Relaxed structures: Fm-3m Al(110) on C2/c Y2SiO5(10-1)

15 cells of Al(110) on 2 of Y2SiO5(10-1), with [1-1-3] along [010]; the film is strained by +2.9% and −3.0% in the plane and +0.7% along its normal. The learned potential PET-MAD placed the film on the substrate, for up to three pairs of terminations. DFT then relaxed up to 6 Å on each side of the interface, with the rest of the substrate held and the rest of the film rigid, and the same atoms of each slab alone.

The interface (Al135O160Si32Y64), relaxed in r2SCAN+rVV10:
391
Lattice="-13.4079 0 0 -6.704 -12.4875 0 0 0 46.08" pbc="T T F"
O -17.128 -9.31 6.725
O -10.424 -9.31 6.725
O -13.013 -3.069 6.7
O -6.309 -3.069 6.7
O -18.328 -11.833 6.862
O -11.624 -11.833 6.862
O -11.823 -5.59 6.865
O -5.119 -5.59 6.865
Y -11.698 -7.679 7.425
Y -4.994 -7.679 7.425
Y -11.753 -1.436 7.419
Y -5.049 -1.436 7.419
Si -17.522 -10.63 7.575
Si -10.818 -10.63 7.575
Si -12.64 -4.385 7.564
Si -5.936 -4.385 7.564
O -13.785 -8.137 7.655
O -7.081 -8.137 7.655
O -9.669 -1.899 7.656
O -2.965 -1.899 7.656
O -16.201 -11.171 8.412
O -9.497 -11.171 8.412
Y -14.145 -10.172 8.369
Y -7.441 -10.172 8.369
O -13.969 -4.925 8.39
O -7.265 -4.925 8.39
Y -9.325 -3.935 8.371
Y -2.621 -3.935 8.371
O -18.59 -9.982 8.689
O -11.886 -9.982 8.689
O -11.584 -3.736 8.69
O -4.88 -3.736 8.69
O -13.785 -12.396 9.057
O -7.081 -12.396 9.057
O -16.381 -6.16 9.057
O -9.677 -6.16 9.057
Y -14.282 -6.943 9.46
Y -7.578 -6.943 9.46
Y -9.175 -0.703 9.465
Y -2.471 -0.703 9.465
O -12.025 -7.19 9.637
O -5.321 -7.19 9.637
O -11.437 -0.947 9.634
O -4.733 -0.947 9.634
O -14.144 -9.137 10.251
O -7.439 -9.137 10.251
Si -10.657 -6.564 10.297
Si -3.953 -6.564 10.297
O -9.323 -2.897 10.253
O -2.619 -2.897 10.253
Si -12.803 -0.319 10.293
Si -6.099 -0.319 10.293
Y -11.762 -9.392 10.828
Y -5.058 -9.392 10.828
Y -11.702 -3.145 10.827
Y -4.998 -3.145 10.827
O -16.74 -7.874 11.032
O -10.036 -7.874 11.032
O -13.432 -1.629 11.024
O -6.728 -1.629 11.024
O -19.194 -11.571 11.264
O -12.49 -11.571 11.264
O -10.968 -5.325 11.263
O -4.264 -5.325 11.263
O -14.369 -6.635 11.781
O -7.665 -6.635 11.781
O -9.094 -0.393 11.784
O -2.39 -0.393 11.784
O -16.768 -10.366 12.068
O -10.065 -10.366 12.068
O -13.399 -4.122 12.068
O -6.695 -4.122 12.068
Y -15.05 -8.835 12.26
Y -8.346 -8.835 12.26
Y -8.414 -2.592 12.26
Y -1.71 -2.592 12.26
O -12.759 -9.166 12.74
O -6.055 -9.166 12.74
O -10.705 -2.922 12.74
O -4.001 -2.922 12.74
Si -16.149 -11.68 12.811
Si -9.445 -11.68 12.811
Si -14.019 -5.437 12.811
Si -7.315 -5.437 12.811
Y -19.263 -11.322 13.482
Y -12.559 -11.322 13.482
Y -10.905 -5.078 13.482
Y -4.201 -5.078 13.482
O -14.822 -11.056 13.555
O -8.118 -11.056 13.555
O -15.346 -4.813 13.555
O -8.642 -4.813 13.555
O -17.198 -12.168 13.957
O -10.494 -12.168 13.957
O -12.97 -5.924 13.957
O -6.266 -5.924 13.957
O -17.198 -7.212 14.157
O -10.494 -7.212 14.157
O -12.97 -0.968 14.157
O -6.266 -0.968 14.157
O -14.822 -8.323 14.56
O -8.118 -8.323 14.56
Y -12.559 -8.057 14.632
Y -5.855 -8.057 14.632
O -8.642 -2.079 14.56
O -1.938 -2.079 14.56
Y -10.905 -1.814 14.632
Y -4.201 -1.814 14.632
Si -16.149 -7.699 15.304
Si -9.445 -7.699 15.304
Si -14.019 -1.455 15.304
Si -7.315 -1.455 15.304
O -12.759 -10.213 15.375
O -6.055 -10.213 15.375
O -10.705 -3.97 15.375
O -4.001 -3.97 15.375
Y -15.05 -10.544 15.855
Y -8.346 -10.544 15.855
Y -15.118 -4.3 15.855
Y -8.414 -4.3 15.855
O -16.768 -9.013 16.046
O -10.065 -9.013 16.046
O -13.399 -2.769 16.046
O -6.695 -2.769 16.046
O -15.778 -6.482 16.297
O -9.074 -6.482 16.297
O -7.686 -0.239 16.297
O -0.982 -0.239 16.297
O -12.426 -7.772 16.884
O -5.722 -7.772 16.884
O -11.038 -1.528 16.884
O -4.334 -1.528 16.884
O -16.751 -11.485 17.135
O -10.047 -11.485 17.135
O -13.416 -5.242 17.135
O -6.713 -5.242 17.135
Y -18.47 -9.954 17.326
Y -11.765 -9.954 17.326
Y -11.698 -3.711 17.326
Y -4.994 -3.711 17.326
O -14.057 -10.285 17.806
O -7.353 -10.285 17.806
O -9.407 -4.041 17.806
O -2.703 -4.041 17.806
Si -12.797 -6.556 17.877
Si -6.093 -6.556 17.877
Si -10.667 -0.312 17.877
Si -3.963 -0.312 17.877
Y -14.257 -12.441 18.549
Y -7.553 -12.441 18.549
Y -15.911 -6.197 18.549
Y -9.207 -6.197 18.549
O -18.698 -12.176 18.621
O -11.994 -12.176 18.621
O -11.47 -5.932 18.621
O -4.766 -5.932 18.621
O -13.846 -7.043 19.024
O -7.142 -7.043 19.024
O -9.618 -0.799 19.024
O -2.914 -0.799 19.024
O -16.322 -8.331 19.224
O -9.618 -8.331 19.224
O -13.846 -2.087 19.224
O -7.142 -2.087 19.224
O -11.994 -9.442 19.626
O -5.29 -9.442 19.626
O -11.47 -3.198 19.626
O -4.766 -3.198 19.626
Y -14.257 -9.177 19.698
Y -7.553 -9.177 19.698
Y -9.207 -2.933 19.698
Y -2.503 -2.933 19.698
O -14.057 -11.332 20.441
O -7.353 -11.332 20.441
Si -17.371 -8.818 20.37
Si -10.667 -8.818 20.37
O -16.111 -5.089 20.441
O -9.407 -5.089 20.441
Si -12.797 -2.574 20.37
Si -6.093 -2.574 20.37
Y -18.47 -11.663 20.921
Y -11.765 -11.663 20.921
Y -11.698 -5.419 20.921
Y -4.994 -5.419 20.921
O -16.744 -10.148 21.095
O -10.047 -10.128 21.124
O -13.437 -3.903 21.067
O -6.736 -3.884 21.11
O -11.029 -7.597 21.346
O -4.326 -7.595 21.356
O -12.442 -1.354 21.373
O -5.723 -1.36 21.373
O -14.336 -8.948 21.916
O -7.668 -8.897 21.946
O -2.398 -2.638 21.943
O -9.182 -2.687 21.958
O -13.339 -6.401 22.19
O -6.645 -6.38 22.3
Y -15.13 -4.848 22.322
O -10.153 -0.141 22.29
O -3.369 -0.117 22.263
Y -15.026 -11.108 22.36
Y -8.321 -11.084 22.379
Y -8.45 -4.872 22.396
O -12.711 -11.34 22.913
Si -14.039 -7.701 22.873
O -10.739 -5.157 22.889
O -4.073 -5.037 22.888
O -19.385 -11.334 22.973
Si -7.331 -7.703 22.98
Si -9.447 -1.463 22.958
Si -2.692 -1.43 22.96
O -15.417 -7.025 23.44
O -8.055 -0.805 23.517
Y -10.996 -7.356 23.6
Y -4.313 -7.195 23.64
O -8.694 -7.074 23.639
Y -12.409 -0.985 23.634
O -1.318 -0.797 23.622
Y -5.778 -1.055 23.672
O -12.902 -3.073 24.044
O -13.126 -8.152 24.158
O -6.319 -8.214 24.15
O -3.646 -1.855 24.225
O -17.248 -9.305 24.283
O -10.367 -1.853 24.257
O -10.521 -9.433 24.515
O -15.295 -4.261 24.513
O -6.215 -3.165 24.512
O -8.101 -10.619 24.6
O -14.929 -10.541 24.645
O -8.651 -4.317 24.633
Y -11.001 -4.19 24.842
Y -12.618 -10.348 24.916
Y -5.828 -10.292 24.897
Y -4.134 -4.084 24.914
Si -13.916 -3.682 25.142
O -13.021 -12.416 25.424
Si -16.146 -9.732 25.379
O -10.692 -6.284 25.393
O -3.692 -6.126 25.413
Si -9.277 -9.873 25.451
Si -7.406 -3.674 25.493
Y -14.917 -6.457 25.61
O -13.128 -4.998 25.643
Y -8.443 -0.219 25.737
O -12.84 -0.008 25.731
Y -8.682 -6.437 25.942
Y -1.674 -0.434 25.883
O -16.907 -10.908 26.239
O -8.581 -8.657 26.278
O -15.618 -8.495 26.288
O -6.872 -5.043 26.264
O -14.295 -2.562 26.256
O -9.754 -11.095 26.427
O -7.972 -2.402 26.356
Al -12.396 -0.289 27.569
Al -6.343 -5.853 27.929
Al -17.495 -10.547 28.021
Al -7.885 -8.666 28.032
Al -13.823 -2.822 28.037
Al -16.165 -8.011 28.069
Al -8.494 -2.175 28.136
Al -9.378 -11.12 28.239
Al -12.641 -9.478 28.17
Al -11.379 -6.988 28.174
Al -10.041 -4.51 28.2
Al -13.898 -11.976 28.344
Al -4.9 -3.592 28.284
Al -3.78 -1.191 28.253
Al -15.057 -5.335 28.384
Al -5.328 -8.261 29.03
Al -6.636 -10.74 29.149
Al -11.292 -2.329 29.096
Al -1.239 -0.666 29.347
Al -8.807 -6.565 29.422
Al -12.51 -4.877 29.441
Al -9.79 -0.074 29.404
Al -13.824 -7.441 29.542
Al -4.032 -5.855 29.505
Al -15.196 -9.98 29.587
Al -10.212 -9.019 29.591
Al -7.505 -4.105 29.634
Al -6.178 -1.608 29.64
Al -11.582 -11.579 29.659
Al -2.596 -3.205 29.673
Al -17.721 -10.323 30.848
Al -12.256 -0.326 30.815
Al -7.642 -8.686 30.878
Al -6.393 -6.249 30.915
Al -10.04 -4.472 30.925
Al -13.529 -2.796 30.932
Al -14.078 -12.022 31.042
Al -9.019 -11.151 30.986
Al -12.699 -9.49 30.992
Al -16.323 -7.868 30.96
Al -11.348 -6.969 30.98
Al -14.938 -5.367 31.033
Al -5.052 -3.704 31.034
Al -8.71 -2.012 30.998
Al -3.695 -1.139 31.03
Al -8.87 -6.588 32.34
Al -16.535 -12.392 32.356
Al -11.562 -11.568 32.415
Al -6.619 -10.754 32.38
Al -15.178 -9.925 32.394
Al -10.205 -9.078 32.381
Al -5.319 -8.27 32.394
Al -13.809 -7.435 32.394
Al -3.959 -5.777 32.402
Al -12.462 -4.907 32.369
Al -7.536 -4.112 32.389
Al -2.611 -3.25 32.424
Al -11.137 -2.409 32.358
Al -6.205 -1.6 32.41
Al -1.252 -0.757 32.384
Al -14.023 -11.999 33.826
Al -9.107 -11.167 33.826
Al -17.598 -10.335 33.826
Al -12.682 -9.502 33.826
Al -7.766 -8.669 33.826
Al -16.257 -7.837 33.826
Al -11.341 -7.005 33.826
Al -6.425 -6.172 33.826
Al -14.917 -5.34 33.826
Al -10 -4.507 33.826
Al -5.084 -3.675 33.826
Al -13.576 -2.842 33.826
Al -8.66 -2.009 33.826
Al -3.743 -1.177 33.826
Al -12.235 -0.344 33.826
Al -16.481 -12.417 35.266
Al -11.565 -11.584 35.266
Al -6.649 -10.752 35.266
Al -15.14 -9.919 35.266
Al -10.224 -9.087 35.266
Al -5.308 -8.254 35.266
Al -13.8 -7.422 35.266
Al -8.883 -6.589 35.266
Al -3.967 -5.757 35.266
Al -12.459 -4.924 35.266
Al -7.543 -4.092 35.266
Al -2.626 -3.259 35.266
Al -11.118 -2.427 35.266
Al -6.202 -1.594 35.266
Al -1.286 -0.762 35.266
Al -14.022 -12.001 36.649
Al -9.106 -11.169 36.649
Al -17.598 -10.336 36.649
Al -12.682 -9.504 36.649
Al -7.765 -8.671 36.649
Al -16.257 -7.839 36.649
Al -11.341 -7.006 36.649
Al -6.425 -6.174 36.649
Al -14.916 -5.341 36.649
Al -10 -4.509 36.649
Al -5.084 -3.676 36.649
Al -13.575 -2.844 36.649
Al -8.659 -2.011 36.649
Al -3.743 -1.179 36.649
Al -12.235 -0.346 36.649
Al -16.484 -12.423 38.12
Al -11.568 -11.59 38.12
Al -6.651 -10.758 38.12
Al -15.143 -9.925 38.12
Al -10.227 -9.093 38.12
Al -5.311 -8.26 38.12
Al -13.802 -7.428 38.12
Al -8.886 -6.595 38.12
Al -3.97 -5.763 38.12
Al -12.461 -4.93 38.12
Al -7.545 -4.098 38.12
Al -2.629 -3.265 38.12
Al -11.121 -2.433 38.12
Al -6.204 -1.6 38.12
Al -1.288 -0.768 38.12
Al -14.028 -12.007 39.452
Al -9.112 -11.175 39.452
Al -17.603 -10.342 39.452
Al -12.687 -9.51 39.452
Al -7.771 -8.677 39.452
Al -16.263 -7.845 39.452
Al -11.346 -7.012 39.452
Al -6.43 -6.18 39.452
Al -14.922 -5.347 39.452
Al -10.006 -4.515 39.452
Al -5.089 -3.682 39.452
Al -13.581 -2.85 39.452
Al -8.665 -2.017 39.452
Al -3.749 -1.185 39.452
Al -12.24 -0.352 39.452

The strained slab of Fm-3m Al(110) alone (Al135), relaxed in r2SCAN+rVV10:
135
Lattice="-13.4079 0 0 -6.704 -12.4875 0 0 0 25.6" pbc="T T F"
Al -14.011 -11.977 7.114
Al -9.095 -11.145 7.114
Al -17.587 -10.312 7.114
Al -12.67 -9.48 7.114
Al -7.754 -8.647 7.114
Al -16.246 -7.815 7.114
Al -11.329 -6.982 7.114
Al -6.414 -6.149 7.114
Al -14.905 -5.317 7.114
Al -9.988 -4.485 7.114
Al -5.073 -3.652 7.114
Al -13.565 -2.819 7.114
Al -8.648 -1.987 7.114
Al -3.732 -1.155 7.114
Al -12.224 -0.322 7.114
Al -16.469 -12.393 8.487
Al -11.553 -11.561 8.487
Al -6.637 -10.728 8.487
Al -15.128 -9.896 8.487
Al -10.212 -9.063 8.487
Al -5.296 -8.231 8.487
Al -13.787 -7.398 8.487
Al -8.871 -6.566 8.487
Al -3.955 -5.733 8.487
Al -12.447 -4.901 8.487
Al -7.53 -4.068 8.487
Al -2.614 -3.236 8.487
Al -11.106 -2.403 8.487
Al -6.19 -1.571 8.487
Al -1.273 -0.738 8.487
Al -14.01 -11.976 9.93
Al -9.094 -11.144 9.93
Al -17.586 -10.311 9.93
Al -12.669 -9.479 9.93
Al -7.753 -8.646 9.93
Al -16.245 -7.814 9.93
Al -11.329 -6.981 9.93
Al -6.412 -6.149 9.93
Al -14.904 -5.316 9.93
Al -9.988 -4.484 9.93
Al -5.071 -3.651 9.93
Al -13.563 -2.819 9.93
Al -8.647 -1.986 9.93
Al -3.731 -1.154 9.93
Al -12.222 -0.321 9.93
Al -16.467 -12.391 11.351
Al -11.551 -11.559 11.351
Al -6.635 -10.726 11.351
Al -15.127 -9.894 11.351
Al -10.21 -9.062 11.351
Al -5.294 -8.229 11.351
Al -13.786 -7.396 11.351
Al -8.87 -6.564 11.351
Al -3.953 -5.731 11.351
Al -12.445 -4.899 11.351
Al -7.529 -4.066 11.351
Al -2.612 -3.234 11.351
Al -11.104 -2.401 11.351
Al -6.188 -1.569 11.351
Al -1.272 -0.737 11.351
Al -14.008 -11.974 12.792
Al -9.092 -11.141 12.792
Al -17.583 -10.309 12.792
Al -12.667 -9.476 12.792
Al -7.751 -8.644 12.792
Al -16.243 -7.811 12.792
Al -11.326 -6.979 12.792
Al -6.41 -6.146 12.792
Al -14.902 -5.314 12.792
Al -9.986 -4.481 12.792
Al -5.069 -3.649 12.792
Al -13.561 -2.816 12.792
Al -8.645 -1.984 12.792
Al -3.729 -1.151 12.792
Al -12.22 -0.319 12.792
Al -16.466 -12.391 14.232
Al -11.55 -11.558 14.232
Al -6.634 -10.726 14.232
Al -15.126 -9.893 14.232
Al -10.209 -9.061 14.232
Al -5.293 -8.228 14.232
Al -13.785 -7.396 14.232
Al -8.868 -6.563 14.232
Al -3.952 -5.731 14.232
Al -12.444 -4.898 14.232
Al -7.528 -4.066 14.232
Al -2.612 -3.233 14.232
Al -11.103 -2.401 14.232
Al -6.187 -1.568 14.232
Al -1.271 -0.736 14.232
Al -14.008 -11.975 15.615
Al -9.091 -11.143 15.615
Al -17.583 -10.31 15.615
Al -12.667 -9.478 15.615
Al -7.751 -8.646 15.615
Al -16.242 -7.813 15.615
Al -11.326 -6.981 15.615
Al -6.41 -6.148 15.615
Al -14.901 -5.316 15.615
Al -9.985 -4.483 15.615
Al -5.069 -3.651 15.615
Al -13.561 -2.818 15.615
Al -8.644 -1.986 15.615
Al -3.728 -1.153 15.615
Al -12.22 -0.321 15.615
Al -16.469 -12.397 17.086
Al -11.553 -11.565 17.086
Al -6.636 -10.732 17.086
Al -15.128 -9.9 17.086
Al -10.212 -9.067 17.086
Al -5.296 -8.235 17.086
Al -13.787 -7.402 17.086
Al -8.871 -6.57 17.086
Al -3.955 -5.737 17.086
Al -12.447 -4.905 17.086
Al -7.53 -4.072 17.086
Al -2.614 -3.24 17.086
Al -11.106 -2.407 17.086
Al -6.189 -1.575 17.086
Al -1.273 -0.742 17.086
Al -14.013 -11.981 18.419
Al -9.097 -11.149 18.419
Al -17.588 -10.316 18.419
Al -12.672 -9.484 18.419
Al -7.756 -8.651 18.419
Al -16.248 -7.819 18.419
Al -11.332 -6.986 18.419
Al -6.415 -6.154 18.419
Al -14.907 -5.321 18.419
Al -9.991 -4.489 18.419
Al -5.074 -3.656 18.419
Al -13.566 -2.824 18.419
Al -8.65 -1.991 18.419
Al -3.734 -1.159 18.419
Al -12.225 -0.326 18.419

The interface (Al135O160Si32Y64), relaxed in r2SCAN+rVV10:
391
Lattice="-13.4079 0 0 -6.704 -12.4875 0 0 0 46.08" pbc="T T F"
O -16.163 -6.283 6.531
O -9.46 -6.283 6.531
O -7.301 -0.044 6.533
O -0.597 -0.044 6.533
O -12.034 -7.164 6.97
O -5.33 -7.164 6.97
O -11.432 -0.925 6.967
O -4.728 -0.925 6.967
Y -14.209 -6.95 7.118
Y -7.505 -6.95 7.118
Y -9.258 -0.71 7.114
Y -2.554 -0.71 7.114
Si -10.624 -6.586 7.599
Si -3.92 -6.586 7.599
Si -12.84 -0.343 7.6
Si -6.136 -0.343 7.6
O -14.112 -8.932 7.724
O -7.408 -8.932 7.724
O -9.353 -2.689 7.725
O -2.649 -2.689 7.725
Y -11.947 -9.308 8.231
Y -5.243 -9.308 8.231
Y -11.516 -3.067 8.232
Y -4.812 -3.067 8.232
O -19.215 -11.523 8.539
O -12.511 -11.523 8.539
O -16.895 -7.872 8.54
O -10.191 -7.872 8.54
O -10.945 -5.279 8.542
O -4.241 -5.279 8.542
O -13.268 -1.628 8.546
O -6.564 -1.628 8.546
O -14.434 -6.642 9.257
O -7.731 -6.642 9.257
O -9.031 -0.397 9.253
O -2.327 -0.397 9.253
O -16.805 -10.415 9.372
O -10.101 -10.415 9.372
O -13.364 -4.174 9.373
O -6.66 -4.174 9.373
Y -15.152 -8.833 9.651
Y -8.448 -8.833 9.651
Y -8.31 -2.586 9.652
Y -1.606 -2.586 9.652
Si -16.179 -11.664 10.204
Si -9.475 -11.664 10.204
O -12.797 -9.167 10.162
O -6.093 -9.167 10.162
Si -13.99 -5.422 10.207
Si -7.286 -5.422 10.207
O -10.667 -2.923 10.162
O -3.963 -2.923 10.162
Y -19.314 -11.341 10.829
Y -12.61 -11.341 10.829
Y -10.854 -5.097 10.83
Y -4.15 -5.097 10.83
O -14.878 -11.019 10.963
O -8.174 -11.019 10.963
O -15.291 -4.776 10.965
O -8.587 -4.776 10.965
O -17.244 -12.161 11.323
O -10.54 -12.161 11.323
O -12.926 -5.915 11.329
O -6.222 -5.915 11.329
O -17.191 -7.217 11.565
O -10.487 -7.217 11.565
O -12.979 -0.972 11.564
O -6.275 -0.972 11.564
O -14.822 -8.323 11.968
O -8.118 -8.323 11.968
Y -12.559 -8.057 12.04
Y -5.855 -8.057 12.04
O -8.642 -2.079 11.968
O -1.938 -2.079 11.968
Y -10.905 -1.814 12.04
Y -4.201 -1.814 12.04
Si -16.149 -7.699 12.712
Si -9.445 -7.699 12.712
Si -14.019 -1.455 12.712
Si -7.315 -1.455 12.712
O -12.759 -10.213 12.783
O -6.055 -10.213 12.783
O -10.705 -3.97 12.783
O -4.001 -3.97 12.783
Y -15.05 -10.544 13.263
Y -8.346 -10.544 13.263
Y -15.118 -4.3 13.263
Y -8.414 -4.3 13.263
O -16.768 -9.013 13.454
O -10.065 -9.013 13.454
O -13.399 -2.769 13.454
O -6.695 -2.769 13.454
O -15.778 -6.482 13.705
O -9.074 -6.482 13.705
O -7.686 -0.239 13.705
O -0.982 -0.239 13.705
O -12.426 -7.772 14.292
O -5.722 -7.772 14.292
O -11.038 -1.528 14.292
O -4.334 -1.528 14.292
O -16.751 -11.485 14.543
O -10.047 -11.485 14.543
O -13.416 -5.242 14.543
O -6.713 -5.242 14.543
Y -18.47 -9.954 14.734
Y -11.765 -9.954 14.734
Y -11.698 -3.711 14.734
Y -4.994 -3.711 14.734
O -14.057 -10.285 15.214
O -7.353 -10.285 15.214
O -9.407 -4.041 15.214
O -2.703 -4.041 15.214
Si -12.797 -6.556 15.285
Si -6.093 -6.556 15.285
Si -10.667 -0.312 15.285
Si -3.963 -0.312 15.285
Y -14.257 -12.441 15.957
Y -7.553 -12.441 15.957
O -18.698 -12.176 16.029
O -11.994 -12.176 16.029
Y -15.911 -6.197 15.957
Y -9.207 -6.197 15.957
O -11.47 -5.932 16.029
O -4.766 -5.932 16.029
O -13.846 -7.043 16.431
O -7.142 -7.043 16.431
O -9.618 -0.799 16.431
O -2.914 -0.799 16.431
O -16.322 -8.331 16.631
O -9.618 -8.331 16.631
O -13.846 -2.087 16.631
O -7.142 -2.087 16.631
O -11.994 -9.442 17.034
O -5.29 -9.442 17.034
O -11.47 -3.198 17.034
O -4.766 -3.198 17.034
Y -14.257 -9.177 17.106
Y -7.553 -9.177 17.106
Y -9.207 -2.933 17.106
Y -2.503 -2.933 17.106
O -14.057 -11.332 17.849
O -7.353 -11.332 17.849
Si -17.371 -8.818 17.778
Si -10.667 -8.818 17.778
O -16.111 -5.089 17.849
O -9.407 -5.089 17.849
Si -12.797 -2.574 17.778
Si -6.093 -2.574 17.778
Y -18.47 -11.663 18.329
Y -11.765 -11.663 18.329
Y -11.698 -5.419 18.329
Y -4.994 -5.419 18.329
O -16.751 -10.132 18.52
O -10.047 -10.132 18.52
O -13.416 -3.889 18.52
O -6.713 -3.889 18.52
O -11.038 -7.602 18.771
O -4.334 -7.602 18.771
O -12.426 -1.358 18.771
O -5.722 -1.358 18.771
O -14.39 -8.891 19.358
O -7.686 -8.891 19.358
O -9.074 -2.648 19.358
O -2.37 -2.648 19.358
O -13.399 -6.361 19.609
O -6.695 -6.361 19.609
O -10.065 -0.117 19.609
O -3.361 -0.117 19.609
Y -15.05 -11.074 19.8
Y -8.346 -11.074 19.8
Y -15.118 -4.83 19.8
Y -8.414 -4.83 19.8
O -19.463 -11.404 20.28
O -12.759 -11.404 20.28
O -10.705 -5.16 20.28
O -4.001 -5.16 20.28
Si -14.019 -7.675 20.351
Si -7.315 -7.675 20.351
Si -9.445 -1.431 20.351
Si -2.741 -1.431 20.351
Y -10.907 -7.311 21.029
Y -4.178 -7.326 21.022
Y -12.551 -1.075 21.014
Y -5.866 -1.081 21.019
O -8.646 -7.061 21.095
O -15.341 -7.035 21.084
O -8.13 -0.825 21.128
O -1.423 -0.808 21.116
O -3.826 -1.96 21.437
O -12.975 -8.155 21.502
O -6.257 -8.14 21.498
O -10.511 -1.948 21.465
O -17.176 -9.489 21.717
O -12.975 -3.198 21.72
O -6.282 -3.245 21.686
O -10.494 -9.443 21.764
O -14.815 -10.628 22.085
O -8.122 -10.52 22.114
Y -5.861 -10.276 22.129
O -8.645 -4.364 22.118
O -15.331 -4.325 22.15
Y -12.556 -10.285 22.157
Y -4.212 -4.067 22.164
Y -10.918 -4.045 22.202
Si -16.092 -9.94 22.843
Si -7.315 -3.734 22.838
O -19.378 -12.423 22.882
O -12.692 -12.421 22.908
Si -9.429 -9.902 22.913
O -10.754 -6.179 22.922
O -4.022 -6.213 22.901
Si -14.005 -3.685 22.879
Y -15.069 -6.491 23.392
Y -8.419 -6.512 23.389
Y -1.561 -0.228 23.415
Y -8.302 -0.295 23.484
O -13.346 -4.971 23.638
O -9.962 -11.21 23.716
O -15.61 -8.676 23.712
O -6.688 -4.999 23.653
O -16.645 -11.134 23.796
O -7.693 -2.515 23.823
O -9.098 -8.674 23.905
O -14.355 -2.485 23.896
O -5.821 -10.036 24.332
O -3.394 -1.262 24.31
O -12.296 -9.984 24.406
O -4.352 -3.792 24.439
O -10.134 -1.193 24.53
O -11.021 -3.715 24.564
O -13.349 -7.48 24.745
Y -11.737 -12.194 24.848
O -6.841 -7.491 24.793
Y -18.499 -12.138 24.875
Y -4.889 -6.05 24.907
Y -11.609 -5.904 24.92
Si -3.805 -2.513 25.227
O -16.124 -6.396 25.274
O -9.457 -6.239 25.278
O -7.139 -0.333 25.327
O -0.503 -0.153 25.317
Si -12.735 -8.817 25.423
Si -6.114 -8.841 25.37
Si -10.52 -2.461 25.452
Y -15.899 -8.391 25.889
O -4.687 -8.235 25.855
Y -7.099 -2.339 25.956
Y -9.065 -8.096 26.113
Y -14.113 -2.082 26.076
O -4.946 -1.807 26.216
O -11.429 -8.188 26.27
O -2.754 -2.846 26.427
O -11.784 -1.82 26.358
O -13.815 -9.48 26.467
O -7.198 -9.448 26.456
O -9.28 -2.84 26.461
Al -3.836 -2.19 27.869
Al -13.24 -10.331 28.031
Al -9.133 -12.194 28.226
Al -7.547 -9.826 28.194
Al -11.528 -8.005 28.185
Al -11.929 -1.461 28.218
Al -17.58 -11.285 28.281
Al -5.264 -4.693 28.25
Al -9.105 -3.013 28.281
Al -6.483 -7.114 28.442
Al -15.018 -6.4 28.413
Al -10.213 -5.57 28.393
Al -13.551 -4.065 28.39
Al -7.526 -0.376 28.383
Al -16.368 -8.835 28.742
Al -10.382 -10.111 29.39
Al -8.968 -7.724 29.476
Al -6.388 -2.568 29.488
Al -1.279 -1.825 29.522
Al -4.964 -0.086 29.456
Al -6.641 -11.89 29.571
Al -7.745 -5.05 29.611
Al -2.757 -4.235 29.612
Al -5.429 -9.26 29.776
Al -13.818 -8.434 29.819
Al -4.096 -6.696 29.79
Al -12.53 -6.039 29.803
Al -11.256 -3.504 29.828
Al -9.829 -0.901 29.792
Al -15.214 -10.911 29.866
Al -9.212 -12.2 31.001
Al -3.869 -2.159 30.997
Al -12.677 -10.558 31.101
Al -7.913 -9.726 31.067
Al -11.338 -8.099 31.128
Al -10.074 -5.598 31.146
Al -5.245 -4.622 31.079
Al -8.733 -3.016 31.147
Al -7.339 -0.538 31.137
Al -17.705 -11.353 31.154
Al -6.593 -7.168 31.161
Al -15.028 -6.363 31.181
Al -13.701 -3.883 31.162
Al -12.349 -1.387 31.153
Al -16.353 -8.838 31.32
Al -6.765 -11.78 32.523
Al -2.757 -4.256 32.516
Al -1.427 -1.782 32.515
Al -4.913 -0.132 32.528
Al -15.205 -10.962 32.6
Al -10.298 -10.154 32.554
Al -5.442 -9.279 32.568
Al -13.858 -8.464 32.584
Al -8.967 -7.638 32.564
Al -4.099 -6.741 32.576
Al -12.539 -5.964 32.572
Al -7.639 -5.105 32.556
Al -11.221 -3.471 32.587
Al -6.271 -2.602 32.561
Al -9.861 -0.946 32.577
Al -9.201 -12.197 33.998
Al -17.693 -11.365 33.998
Al -12.777 -10.532 33.998
Al -7.861 -9.7 33.998
Al -16.352 -8.867 33.998
Al -11.436 -8.035 33.998
Al -6.52 -7.202 33.998
Al -15.012 -6.37 33.998
Al -10.095 -5.537 33.998
Al -5.179 -4.705 33.998
Al -13.671 -3.872 33.998
Al -8.755 -3.04 33.998
Al -3.838 -2.207 33.998
Al -12.33 -1.375 33.998
Al -7.414 -0.542 33.998
Al -6.744 -11.782 35.438
Al -15.235 -10.949 35.438
Al -10.319 -10.117 35.438
Al -5.403 -9.284 35.438
Al -13.895 -8.452 35.438
Al -8.978 -7.619 35.438
Al -4.062 -6.787 35.438
Al -12.554 -5.954 35.438
Al -7.638 -5.122 35.438
Al -2.721 -4.289 35.438
Al -11.213 -3.457 35.438
Al -6.297 -2.624 35.438
Al -1.381 -1.792 35.438
Al -9.872 -0.959 35.438
Al -4.956 -0.127 35.438
Al -9.201 -12.199 36.821
Al -17.693 -11.366 36.821
Al -12.777 -10.534 36.821
Al -7.86 -9.701 36.821
Al -16.352 -8.869 36.821
Al -11.436 -8.036 36.821
Al -6.52 -7.204 36.821
Al -15.011 -6.371 36.821
Al -10.095 -5.539 36.821
Al -5.179 -4.706 36.821
Al -13.67 -3.874 36.821
Al -8.754 -3.041 36.821
Al -3.838 -2.209 36.821
Al -12.33 -1.376 36.821
Al -7.413 -0.544 36.821
Al -6.746 -11.788 38.292
Al -15.238 -10.955 38.292
Al -10.322 -10.123 38.292
Al -5.406 -9.29 38.292
Al -13.897 -8.458 38.292
Al -8.981 -7.625 38.292
Al -4.065 -6.793 38.292
Al -12.556 -5.96 38.292
Al -7.64 -5.128 38.292
Al -2.724 -4.295 38.292
Al -11.216 -3.463 38.292
Al -6.299 -2.63 38.292
Al -1.383 -1.798 38.292
Al -9.875 -0.965 38.292
Al -4.959 -0.133 38.292
Al -9.207 -12.205 39.624
Al -17.698 -11.372 39.624
Al -12.782 -10.54 39.624
Al -7.866 -9.707 39.624
Al -16.358 -8.875 39.624
Al -11.441 -8.042 39.624
Al -6.525 -7.21 39.624
Al -15.017 -6.377 39.624
Al -10.101 -5.545 39.624
Al -5.184 -4.712 39.624
Al -13.676 -3.88 39.624
Al -8.76 -3.047 39.624
Al -3.843 -2.215 39.624
Al -12.335 -1.382 39.624
Al -7.419 -0.55 39.624
